Relaxed point defects in Mg3WN4 (Pmn21)

Each is one defect in a periodic cell, named by the atoms that it adds and removes. Nearby atoms may have rearranged, and its site needn't be the most stable one. Unless it was free, the lattice is the bulk crystal's, which may come from another functional.

Mg in place of one W atom (Mg61N80W19, charge -4), loosely relaxed in r2SCAN:
160
Lattice="-13.4673 0 0 -6.7336 -5.8209 10.487 -6.7336 11.6418 5.2435" pbc="T T T"
Mg -13.466 4.815 2.425
W -13.468 -1.031 2.577
Mg -10.081 -0.986 2.644
W -6.735 -1.003 2.638
Mg -3.388 -0.987 2.644
Mg -15.155 1.949 2.621
Mg -11.781 1.951 2.62
W -6.733 4.843 2.566
Mg -10.141 4.875 2.598
Mg -3.322 4.873 2.6
Mg -8.425 1.932 2.668
Mg -5.045 1.93 2.669
N -15.186 3.849 3.037
N -11.744 3.851 3.036
N -13.467 0.742 3.112
N -5.203 3.949 3.139
N -8.262 3.95 3.139
N -6.733 6.638 3.141
N -13.467 6.773 3.056
N -6.736 0.787 3.201
N -16.863 6.857 3.349
N -10.069 6.859 3.349
N -10.091 0.931 3.364
N -3.379 0.93 3.364
Mg -15.146 3.906 5.02
Mg -11.787 3.907 5.019
Mg -13.467 6.734 5.037
W -16.829 0.977 5.216
Mg -13.467 0.959 5.203
W -10.107 0.978 5.216
Mg -8.458 3.898 5.223
Mg -5.009 3.897 5.224
W -16.842 6.819 5.199
W -10.092 6.82 5.199
Mg -6.733 6.765 5.239
Mg -15.135 9.672 5.223
Mg -11.801 9.672 5.224
Mg -15.18 -1.924 5.259
Mg -11.755 -1.924 5.258
Mg -18.491 9.696 5.252
Mg -8.443 9.697 5.253
Mg -8.398 -1.907 5.381
Mg -5.071 -1.906 5.382
Mg -6.735 0.906 5.364
N -15.265 1.869 5.747
N -11.67 1.87 5.747
N -16.825 -0.805 5.813
N -10.11 -0.804 5.813
N -8.552 1.895 5.774
N -4.917 1.893 5.774
N -16.832 5.036 5.766
N -10.101 5.037 5.767
N -18.411 7.699 5.789
N -15.293 7.698 5.794
N -11.641 7.698 5.794
N -8.522 7.7 5.789
N -16.804 10.787 5.774
N -10.131 10.787 5.774
N -13.467 4.815 5.943
N -13.467 -1.01 5.956
N -6.733 4.811 5.959
N -20.201 10.607 5.957
N -13.468 10.613 6.015
N -6.735 -1.004 6.152
W -13.467 -0.995 7.816
Mg -15.119 1.955 7.818
Mg -11.815 1.955 7.818
W -20.201 4.837 7.815
W -13.467 4.841 7.787
Mg -16.813 4.877 7.839
Mg -10.122 4.878 7.839
Mg -18.521 -3.89 7.925
Mg -15.136 -3.902 7.876
Mg -11.797 -3.902 7.875
Mg -8.412 -3.891 7.925
Mg -16.835 -0.936 7.925
Mg -10.1 -0.936 7.924
Mg -18.534 1.933 7.89
Mg -8.402 1.934 7.889
Mg -18.524 7.734 7.869
Mg -15.118 7.745 7.866
Mg -11.815 7.746 7.866
Mg -8.411 7.734 7.869
W -6.734 -0.993 8.07
N -18.577 -1.913 8.399
N -15.012 -1.895 8.39
N -11.922 -1.895 8.391
N -8.358 -1.913 8.4
N -13.467 0.797 8.363
N -6.735 0.866 8.391
N -18.636 3.966 8.38
N -15.019 3.951 8.386
N -11.915 3.951 8.386
N -8.298 3.967 8.38
N -20.2 6.626 8.391
N -13.467 6.621 8.407
N -21.77 9.734 8.403
N -18.633 9.734 8.403
N -15.012 9.744 8.473
N -11.924 9.744 8.473
N -16.799 1.045 8.552
N -10.136 1.044 8.553
N -16.821 6.825 8.606
N -10.113 6.825 8.606
W -16.805 -4.881 10.448
W -10.13 -4.882 10.448
W -16.794 1.023 10.416
W -10.14 1.023 10.417
Mg -20.201 -4.879 10.516
Mg -13.467 -4.9 10.521
Mg -15.161 -1.943 10.499
Mg -11.773 -1.943 10.499
Mg -13.467 0.938 10.466
Mg -21.904 3.905 10.478
Mg -18.497 3.903 10.478
Mg -15.151 3.903 10.469
Mg -11.783 3.902 10.468
Mg -20.201 6.773 10.489
W -16.826 6.813 10.461
Mg -13.467 6.772 10.502
W -10.108 6.813 10.461
Mg -18.503 -1.931 10.619
Mg -8.431 -1.931 10.619
Mg -20.201 0.913 10.618
N -20.2 -1.023 10.782
N -18.36 -4.04 10.982
N -15.265 -3.953 11.04
N -11.67 -3.953 11.041
N -8.574 -4.04 10.982
N -16.769 -0.759 10.954
N -10.164 -0.76 10.956
N -22.073 1.927 10.975
N -18.328 1.926 10.976
N -15.229 1.912 10.996
N -11.705 1.912 10.996
N -16.823 5.023 11.009
N -10.111 5.023 11.009
N -22.008 7.701 11.02
N -18.393 7.701 11.02
N -15.274 7.688 11.045
N -11.659 7.688 11.045
N -13.467 -1.008 11.188
N -20.2 4.828 11.19
N -13.467 4.827 11.223
Mg -21.834 1.896 13.088
Mg -18.566 1.896 13.088
Mg -15.13 1.927 13.088
Mg -11.802 1.926 13.088
W -20.2 4.836 13.056
W -13.466 4.826 13.081
Mg -23.566 4.859 13.108
Mg -16.835 4.859 13.109
N -15.025 3.936 13.64
N -11.909 3.935 13.64
N -21.762 3.976 13.622
N -18.639 3.975 13.623
N -20.2 6.626 13.642
N -13.467 6.605 13.649
N -23.548 6.793 13.827
N -16.853 6.793 13.827
